Relaxed structures: P63/mmc TaS2(0001) on P63mc MoN(11-20)

6 cells of TaS2(0001) on 1 of MoN(11-20), with [1-100] along [0001]; the film is strained by −0.4% and −2.0% in the plane and +1.1% along its normal. The learned potential PET-MAD placed the film on the substrate, for up to three pairs of terminations. DFT then relaxed up to 6 Å on each side of the interface, with the rest of the substrate held and the rest of the film rigid, and the same atoms of each slab alone.

The interface (40 Mo, 40 N, 24 S and 12 Ta atoms), relaxed in r2SCAN+rVV10:
116
Lattice="5.6371 0 0 0 9.9304 0 0 0 38.4" pbc="T T F"
N 4.188 1.51 7.049
N 1.422 3.438 7.046
N 4.241 6.485 7.046
N 1.374 8.415 7.047
Mo 2.816 0.001 7.272
Mo 2.813 4.908 7.255
Mo 5.632 5.018 7.255
Mo 5.632 9.921 7.272
Mo 0.012 2.472 8.141
Mo 2.829 7.449 8.142
N 1.403 0.863 8.478
Mo 2.821 2.507 8.512
N 4.281 4.103 8.464
N 1.462 5.819 8.466
Mo 0.002 7.42 8.512
N 4.22 9.058 8.478
Mo 2.832 0.026 9.925
N 4.295 1.666 9.863
N 1.28 3.292 9.86
Mo 2.81 4.859 9.916
Mo 5.629 5.065 9.913
N 4.1 6.632 9.862
N 1.475 8.258 9.861
Mo 0.014 9.899 9.921
Mo 2.818 2.522 11.175
Mo 5.636 7.405 11.174
N 1.448 0.816 11.332
N 4.256 4.137 11.319
N 1.436 5.791 11.318
N 4.27 9.112 11.333
Mo 5.636 2.422 11.419
Mo 2.818 7.509 11.419
Mo 0.01 0.134 12.759
N 4.097 1.655 12.759
N 1.456 3.312 12.759
Mo 2.793 4.965 12.759
Mo 5.612 4.965 12.759
N 4.275 6.619 12.759
N 1.278 8.275 12.759
Mo 2.828 9.797 12.759
Mo 0.01 2.416 14.077
Mo 2.828 7.515 14.077
N 1.456 0.827 14.194
N 4.275 4.138 14.191
N 1.456 5.792 14.191
N 4.275 9.104 14.194
Mo 2.828 2.549 14.309
Mo 0.01 7.381 14.309
Mo 5.605 0.027 15.573
N 4.253 1.654 15.608
N 1.274 3.298 15.623
Mo 2.823 4.829 15.599
Mo 0.005 5.101 15.602
N 4.092 6.632 15.624
N 1.434 8.275 15.609
Mo 2.786 9.903 15.579
N 1.465 0.804 17.015
Mo 2.831 2.553 16.966
N 4.295 4.123 17.003
N 1.481 5.806 17.005
Mo 0.013 7.376 16.967
N 4.288 9.126 17.015
Mo 0.022 2.354 17.151
Mo 2.84 7.579 17.152
N 4.149 1.643 18.535
N 1.337 3.325 18.472
Mo 2.812 4.895 18.488
Mo 5.63 5.036 18.476
N 4.155 6.606 18.474
N 1.331 8.287 18.538
Mo 0.079 0.096 18.555
Mo 2.897 9.835 18.55
N 1.567 0.935 19.695
N 4.305 4.06 19.681
N 1.479 5.869 19.684
N 4.381 8.995 19.694
Mo 0.087 2.345 19.819
Mo 2.918 2.677 19.789
Mo 0.095 7.257 19.79
Mo 2.901 7.581 19.822
S 5.541 0.921 22.123
S 2.725 9.088 22.125
S 2.81 2.559 22.188
S 0.024 4.154 22.181
S 2.846 5.871 22.178
S 5.635 7.452 22.189
Ta 3.692 0.816 23.717
Ta 0.875 9.196 23.718
Ta 0.895 2.498 23.766
Ta 3.768 4.197 23.753
Ta 0.95 5.817 23.756
Ta 3.72 7.52 23.771
S 5.569 0.867 25.294
S 2.812 2.52 25.266
S 0.009 4.172 25.313
S 2.83 5.842 25.311
S 5.635 7.494 25.27
S 2.751 9.148 25.298
S 1.882 0.873 28.244
S 4.7 2.528 28.244
S 1.882 4.183 28.244
S 4.7 5.838 28.244
S 1.882 7.493 28.244
S 4.7 9.148 28.244
Ta 3.769 0.873 29.802
Ta 0.951 2.528 29.802
Ta 3.769 4.183 29.802
Ta 0.951 5.838 29.802
Ta 3.769 7.493 29.802
Ta 0.951 9.149 29.802
S 1.882 0.872 31.374
S 4.701 2.527 31.374
S 1.882 4.182 31.374
S 4.701 5.837 31.374
S 1.882 7.492 31.374
S 4.701 9.147 31.374

The slab of P63mc MoN(11-20) alone (40 Mo and 40 N atoms), relaxed in r2SCAN+rVV10:
80
Lattice="5.6371 0 0 0 9.9304 0 0 0 25.92" pbc="T T F"
N 4.188 1.51 6.546
N 1.422 3.438 6.542
N 4.241 6.485 6.543
N 1.374 8.415 6.544
Mo 2.816 0.001 6.769
Mo 2.813 4.908 6.751
Mo 5.632 5.018 6.752
Mo 5.632 9.921 6.769
Mo 0.012 2.472 7.638
Mo 2.829 7.449 7.639
N 1.403 0.863 7.975
Mo 2.821 2.507 8.009
N 4.281 4.103 7.961
N 1.462 5.819 7.963
Mo 0.002 7.42 8.009
N 4.22 9.058 7.975
Mo 2.832 0.026 9.422
N 4.295 1.666 9.36
N 1.28 3.292 9.357
Mo 2.81 4.859 9.413
Mo 5.629 5.065 9.409
N 4.1 6.632 9.358
N 1.475 8.258 9.358
Mo 0.014 9.899 9.418
Mo 2.818 2.522 10.672
Mo 5.636 7.405 10.671
N 1.448 0.816 10.829
N 4.256 4.137 10.816
N 1.436 5.791 10.815
N 4.27 9.112 10.83
Mo 5.636 2.422 10.916
Mo 2.818 7.509 10.916
Mo 0.01 0.134 12.256
N 4.097 1.655 12.256
N 1.456 3.312 12.256
Mo 2.793 4.965 12.256
Mo 5.612 4.965 12.256
N 4.275 6.619 12.256
N 1.278 8.275 12.256
Mo 2.828 9.797 12.256
Mo 0.01 2.416 13.574
Mo 2.828 7.515 13.574
N 1.456 0.827 13.691
N 4.275 4.138 13.688
N 1.456 5.792 13.688
N 4.275 9.104 13.691
Mo 2.828 2.549 13.805
Mo 0.01 7.381 13.805
Mo 5.608 0.03 15.082
N 4.247 1.653 15.099
N 1.27 3.299 15.123
Mo 2.826 4.824 15.111
Mo 0.008 5.106 15.115
N 4.089 6.631 15.122
N 1.428 8.276 15.099
Mo 2.789 9.899 15.088
N 1.474 0.806 16.541
Mo 2.842 2.552 16.477
N 4.314 4.13 16.53
N 1.499 5.801 16.53
Mo 0.024 7.378 16.477
N 4.296 9.125 16.542
Mo 0.019 2.349 16.605
Mo 2.838 7.582 16.604
N 1.355 3.345 17.947
N 4.173 6.586 17.947
N 4.119 1.618 17.99
Mo 2.848 4.903 18.026
Mo 0.03 5.026 18.018
N 1.3 8.312 17.99
Mo 0.032 0.082 18.079
Mo 2.851 9.848 18.076
Mo 0.089 2.346 19.169
Mo 2.913 2.699 19.195
Mo 0.097 7.229 19.194
Mo 2.91 7.585 19.168
N 1.515 0.947 19.282
N 4.331 4.038 19.309
N 1.513 5.892 19.311
N 4.335 8.983 19.283

The strained slab of P63/mmc TaS2(0001) alone (24 S and 12 Ta atoms), relaxed in r2SCAN+rVV10:
36
Lattice="5.6371 0 0 0 9.9304 0 0 0 22.4" pbc="T T F"
S 0.015 0.873 6.585
S 2.834 2.527 6.586
S 0.014 4.182 6.586
S 2.833 5.837 6.586
S 0.014 7.492 6.585
S 2.832 9.148 6.586
Ta 3.776 0.871 8.154
Ta 0.957 2.527 8.155
Ta 3.774 4.182 8.155
Ta 0.957 5.837 8.155
Ta 3.775 7.493 8.154
Ta 0.954 9.147 8.154
S 0.014 0.872 9.715
S 2.833 2.527 9.715
S 0.014 4.182 9.715
S 2.833 5.837 9.715
S 0.014 7.491 9.715
S 2.831 9.147 9.715
S 1.885 0.876 12.688
S 4.704 2.531 12.688
S 1.885 4.186 12.688
S 4.704 5.841 12.688
S 1.885 7.496 12.688
S 4.704 9.151 12.688
Ta 3.773 0.877 14.246
Ta 0.954 2.532 14.246
Ta 3.773 4.187 14.246
Ta 0.954 5.842 14.246
Ta 3.773 7.497 14.246
Ta 0.954 9.152 14.246
S 1.886 0.875 15.819
S 4.704 2.53 15.819
S 1.886 4.185 15.819
S 4.704 5.84 15.819
S 1.886 7.495 15.819
S 4.704 9.15 15.819

The interface (40 Mo, 40 N, 24 S and 12 Ta atoms), relaxed in r2SCAN+rVV10:
116
Lattice="5.6371 0 0 0 9.9304 0 0 0 38.4" pbc="T T F"
N 1.451 0.957 7.038
N 4.27 3.988 7.05
N 1.453 5.939 7.046
N 4.266 8.97 7.042
Mo 0.028 2.392 7.238
Mo 2.85 7.53 7.239
Mo 2.852 2.537 7.265
Mo 0.032 7.383 7.265
Mo 5.631 0.042 8.336
Mo 2.825 4.908 8.345
Mo 2.812 9.88 8.335
Mo 0.007 5.015 8.355
N 4.185 1.625 8.478
N 1.34 3.333 8.46
N 4.16 6.589 8.461
N 1.365 8.297 8.479
N 4.279 4.144 9.841
N 1.462 5.778 9.839
N 1.481 0.824 9.858
Mo 2.813 2.588 9.877
Mo 5.631 7.337 9.875
N 4.299 9.098 9.859
Mo 5.635 2.415 9.954
Mo 2.814 7.512 9.958
Mo 0.008 5.019 11.246
Mo 0.005 0.136 11.284
N 4.102 1.655 11.31
N 1.415 3.314 11.313
Mo 2.827 4.908 11.251
N 4.237 6.616 11.315
N 1.282 8.272 11.309
Mo 2.825 9.794 11.285
Mo 0.01 2.416 12.619
Mo 2.828 7.515 12.619
N 1.456 0.827 12.736
N 4.275 4.138 12.734
N 1.456 5.792 12.734
N 4.275 9.104 12.736
Mo 2.828 2.549 12.851
Mo 0.01 7.381 12.851
Mo 2.793 0 14.168
Mo 5.612 0 14.168
N 4.275 1.654 14.168
N 1.278 3.31 14.168
Mo 2.828 4.832 14.168
Mo 0.01 5.099 14.168
N 4.097 6.62 14.168
N 1.456 8.277 14.168
Mo 2.834 2.558 15.489
Mo 0.015 7.372 15.489
N 1.466 0.819 15.593
N 4.293 4.138 15.585
N 1.474 5.792 15.585
N 4.285 9.111 15.593
Mo 0.01 2.398 15.716
Mo 2.828 7.532 15.716
Mo 5.626 0.122 17.017
N 4.092 1.66 17.013
N 1.432 3.318 16.991
Mo 2.807 4.907 17.012
Mo 5.626 5.024 17.013
N 4.251 6.613 16.991
N 1.274 8.271 17.012
Mo 2.808 9.809 17.018
Mo 5.629 2.42 18.405
Mo 2.81 7.511 18.405
N 1.472 0.826 18.489
N 4.304 4.134 18.477
N 1.486 5.797 18.476
N 4.29 9.105 18.489
Mo 2.825 2.53 18.633
Mo 0.005 7.401 18.632
N 4.186 1.567 19.707
N 1.269 3.407 19.681
N 4.087 6.524 19.681
N 1.366 8.364 19.706
Mo 5.593 0.095 19.754
Mo 2.712 4.759 19.785
Mo 5.53 5.173 19.785
Mo 2.774 9.837 19.755
S 2.652 0.811 22.134
S 5.471 9.133 22.134
S 5.542 2.512 22.185
S 2.772 4.2 22.191
S 5.591 5.743 22.191
S 2.725 7.433 22.184
Ta 0.788 0.842 23.745
Ta 3.65 2.453 23.723
Ta 0.833 7.491 23.723
Ta 3.607 9.102 23.745
Ta 0.847 4.096 23.784
Ta 3.666 5.848 23.784
S 2.686 0.836 25.281
S 5.513 2.479 25.323
S 2.763 4.133 25.283
S 5.581 5.812 25.283
S 2.695 7.465 25.323
S 5.505 9.108 25.28
S 4.616 0.835 28.246
S 1.797 2.49 28.246
S 4.616 4.145 28.246
S 1.797 5.8 28.246
S 4.616 7.455 28.246
S 1.797 9.11 28.246
Ta 0.866 0.835 29.804
Ta 3.685 2.49 29.804
Ta 0.866 4.146 29.804
Ta 3.685 5.801 29.804
Ta 0.866 7.456 29.804
Ta 3.685 9.111 29.804
S 4.616 0.834 31.377
S 1.798 2.489 31.377
S 4.616 4.144 31.377
S 1.798 5.799 31.377
S 4.616 7.454 31.377
S 1.798 9.109 31.377

The slab of P63mc MoN(11-20) alone (40 Mo and 40 N atoms), relaxed in r2SCAN+rVV10:
80
Lattice="5.6371 0 0 0 9.9304 0 0 0 25.92" pbc="T T F"
N 1.451 0.957 6.542
N 4.266 8.97 6.546
N 4.27 3.988 6.554
N 1.453 5.939 6.551
Mo 0.028 2.392 6.742
Mo 2.85 7.53 6.743
Mo 2.852 2.537 6.769
Mo 0.032 7.383 6.769
Mo 5.631 0.042 7.84
Mo 2.825 4.908 7.849
Mo 2.812 9.88 7.839
Mo 0.007 5.015 7.859
N 4.185 1.625 7.983
N 1.34 3.333 7.964
N 4.16 6.589 7.965
N 1.365 8.297 7.983
N 4.279 4.144 9.345
N 1.462 5.778 9.343
N 1.481 0.824 9.362
Mo 2.813 2.588 9.381
Mo 5.631 7.337 9.379
N 4.299 9.098 9.363
Mo 5.635 2.415 9.459
Mo 2.814 7.512 9.462
Mo 0.008 5.019 10.75
Mo 0.005 0.136 10.788
N 4.102 1.655 10.815
N 1.415 3.314 10.818
Mo 2.827 4.908 10.755
N 4.237 6.616 10.819
N 1.282 8.272 10.813
Mo 2.825 9.794 10.79
Mo 0.01 2.416 12.123
Mo 2.828 7.515 12.123
N 1.456 0.827 12.24
N 4.275 4.138 12.238
N 1.456 5.792 12.238
N 4.275 9.104 12.24
Mo 2.828 2.549 12.355
Mo 0.01 7.381 12.355
Mo 2.793 0 13.672
Mo 5.612 0 13.672
N 4.275 1.654 13.672
N 1.278 3.31 13.672
Mo 2.828 4.832 13.672
Mo 0.01 5.099 13.672
N 4.097 6.62 13.672
N 1.456 8.277 13.672
Mo 2.833 2.567 15.013
Mo 0.014 7.362 15.014
N 1.458 0.813 15.107
N 4.294 4.153 15.104
N 1.477 5.778 15.104
N 4.277 9.117 15.107
Mo 0.008 2.398 15.247
Mo 2.826 7.533 15.246
Mo 5.624 0.123 16.541
N 1.425 3.308 16.542
Mo 2.807 4.903 16.541
Mo 5.626 5.027 16.539
N 4.244 6.622 16.542
Mo 2.805 9.808 16.542
N 4.087 1.657 16.558
N 1.268 8.273 16.558
Mo 5.624 2.448 17.922
Mo 2.806 7.482 17.921
N 1.491 0.871 17.976
N 4.288 4.095 17.956
N 1.47 5.835 17.956
N 4.309 9.059 17.976
Mo 2.819 2.538 18.179
Mo 0.001 7.392 18.18
Mo 5.516 0.174 19.152
Mo 2.752 4.814 19.184
Mo 5.57 5.116 19.184
Mo 2.698 9.757 19.152
N 4.14 1.531 19.344
N 1.325 3.43 19.305
N 4.144 6.501 19.305
N 1.322 8.399 19.344

The interface (40 Mo, 40 N, 24 S and 12 Ta atoms), relaxed in r2SCAN+rVV10:
116
Lattice="5.6371 0 0 0 9.9304 0 0 0 38.4" pbc="T T F"
N 4.244 8.988 6.53
N 1.451 5.931 6.56
Mo 0.034 7.427 6.689
Mo 2.841 7.53 6.671
N 4.201 6.532 7.806
Mo 0.107 5.057 7.942
N 1.401 8.34 7.868
Mo 5.545 9.87 7.946
N 4.222 1.556 7.967
N 1.36 3.403 7.95
Mo 2.744 4.979 7.987
Mo 2.912 9.85 7.973
Mo 2.823 2.545 9.008
N 1.436 0.856 9.187
N 4.265 4.109 9.191
Mo 5.629 7.415 9.249
N 1.425 5.812 9.326
Mo 2.812 7.473 9.343
N 4.272 9.074 9.327
Mo 0.004 2.451 9.357
Mo 0.014 0.14 10.697
N 4.104 1.669 10.709
N 1.484 3.274 10.7
Mo 0.006 4.882 10.689
Mo 2.849 4.931 10.689
N 4.284 6.603 10.707
N 1.295 8.276 10.709
Mo 2.81 9.84 10.725
Mo 0.01 2.416 12.022
Mo 2.828 7.515 12.022
N 1.456 0.827 12.139
N 4.275 4.138 12.137
N 1.456 5.792 12.137
N 4.275 9.104 12.139
Mo 2.828 2.549 12.254
Mo 0.01 7.381 12.254
Mo 2.793 0 13.571
Mo 5.612 0 13.571
N 4.275 1.654 13.571
N 1.278 3.31 13.571
Mo 2.828 4.832 13.571
Mo 0.01 5.099 13.571
N 4.097 6.62 13.571
N 1.456 8.277 13.571
Mo 2.828 2.549 14.889
Mo 0.01 7.381 14.889
N 1.456 0.827 15.003
N 4.275 4.138 15.006
N 1.456 5.792 15.006
N 4.275 9.104 15.003
Mo 0.009 2.431 15.143
Mo 2.824 7.538 15.112
Mo -0.001 0.138 16.441
N 4.089 1.659 16.424
N 1.455 3.301 16.423
Mo 2.8 4.915 16.446
Mo 5.611 4.974 16.394
N 4.25 6.608 16.435
Mo 2.801 9.83 16.411
N 1.279 8.281 16.451
Mo 5.623 2.427 17.81
N 1.421 5.81 17.814
Mo 2.837 7.469 17.795
N 4.263 9.09 17.809
N 1.478 0.875 17.896
N 4.308 4.151 17.889
Mo 2.821 2.609 18.032
Mo 0.007 7.407 17.986
Mo 5.539 0.089 19.108
Mo 2.774 4.91 19.145
N 4.163 1.599 19.151
N 1.335 3.401 19.161
Mo 2.856 9.832 19.2
Mo 0.099 5.117 19.268
N 1.313 8.371 19.322
N 4.171 6.553 19.389
N 1.524 5.969 20.443
N 4.283 8.98 20.422
Mo 2.834 7.605 20.559
Mo 0.011 7.39 20.686
S 5.629 2.358 22.639
S 2.81 0.696 22.703
S 2.807 4.059 22.684
S 5.535 5.754 22.764
S 0.037 8.908 22.812
S 2.818 7.356 22.92
Ta 3.765 2.375 24.238
Ta 0.902 4.016 24.237
Ta 0.918 0.759 24.277
Ta 3.718 5.606 24.386
Ta 3.768 9.05 24.382
Ta 0.884 7.303 24.458
S 5.611 2.381 25.823
S 2.799 0.768 25.852
S 2.755 3.964 25.851
S 5.627 5.609 25.914
S 2.847 7.345 25.916
S 0.032 9.039 25.915
S 4.709 0.724 28.841
S 1.89 2.379 28.841
S 4.709 4.035 28.841
S 1.89 5.69 28.841
S 4.709 7.345 28.841
S 1.89 9 28.841
Ta 0.959 0.725 30.399
Ta 3.778 2.38 30.399
Ta 0.959 4.035 30.399
Ta 3.778 5.69 30.399
Ta 0.959 7.345 30.399
Ta 3.778 9 30.399
S 4.709 0.723 31.971
S 1.891 2.378 31.971
S 4.709 4.034 31.971
S 1.891 5.689 31.971
S 4.709 7.344 31.971
S 1.891 8.999 31.971

The slab of P63mc MoN(11-20) alone (40 Mo and 40 N atoms), relaxed in r2SCAN+rVV10:
80
Lattice="5.6371 0 0 0 9.9304 0 0 0 28" pbc="T T F"
N 1.451 5.931 6.995
N 4.244 8.988 6.965
Mo 0.034 7.427 7.124
Mo 2.841 7.53 7.106
N 4.201 6.532 8.241
N 1.401 8.34 8.302
N 4.222 1.556 8.402
N 1.36 3.403 8.385
Mo 2.744 4.979 8.421
Mo 0.107 5.057 8.376
Mo 2.912 9.85 8.408
Mo 5.545 9.87 8.381
Mo 2.823 2.545 9.443
N 1.436 0.856 9.621
N 4.265 4.109 9.626
Mo 5.629 7.415 9.684
Mo 0.004 2.451 9.792
N 1.425 5.812 9.761
Mo 2.812 7.473 9.778
N 4.272 9.074 9.761
Mo 0.014 0.14 11.132
N 4.104 1.669 11.143
N 1.484 3.274 11.134
Mo 0.006 4.882 11.124
Mo 2.849 4.931 11.123
N 4.284 6.603 11.141
N 1.295 8.276 11.143
Mo 2.81 9.84 11.159
Mo 0.01 2.416 12.457
Mo 2.828 7.515 12.457
N 1.456 0.827 12.574
N 4.275 4.138 12.571
N 1.456 5.792 12.571
N 4.275 9.104 12.574
Mo 2.828 2.549 12.688
Mo 0.01 7.381 12.688
Mo 2.793 0 14.006
Mo 5.612 0 14.006
N 4.275 1.654 14.006
N 1.278 3.31 14.006
Mo 2.828 4.832 14.006
Mo 0.01 5.099 14.006
N 4.097 6.62 14.006
N 1.456 8.277 14.006
Mo 2.828 2.549 15.324
Mo 0.01 7.381 15.324
N 1.456 0.827 15.438
N 4.275 4.138 15.441
N 1.456 5.792 15.441
N 4.275 9.104 15.438
Mo 2.826 7.546 15.521
Mo 0.006 2.417 15.571
Mo 5.613 4.956 16.842
Mo 0.01 0.136 16.902
N 4.096 1.654 16.857
N 1.452 3.291 16.862
Mo 2.796 4.9 16.894
N 4.245 6.604 16.86
N 1.283 8.279 16.871
Mo 2.811 9.816 16.855
Mo 5.621 2.442 18.219
N 1.426 5.813 18.247
N 4.297 4.143 18.345
Mo 2.836 7.489 18.256
N 4.277 9.072 18.252
N 1.459 0.877 18.36
Mo 2.812 2.614 18.446
Mo 0.006 7.389 18.364
Mo 5.548 0.014 19.606
N 4.178 1.58 19.577
N 1.34 3.397 19.601
Mo 2.756 4.917 19.582
Mo 2.876 9.859 19.617
Mo 0.082 5.121 19.676
N 1.352 8.371 19.704
N 4.146 6.52 19.81
Mo 0.112 7.382 20.926
Mo 2.879 7.684 20.927
N 1.469 5.928 21
N 4.276 9.005 21.038
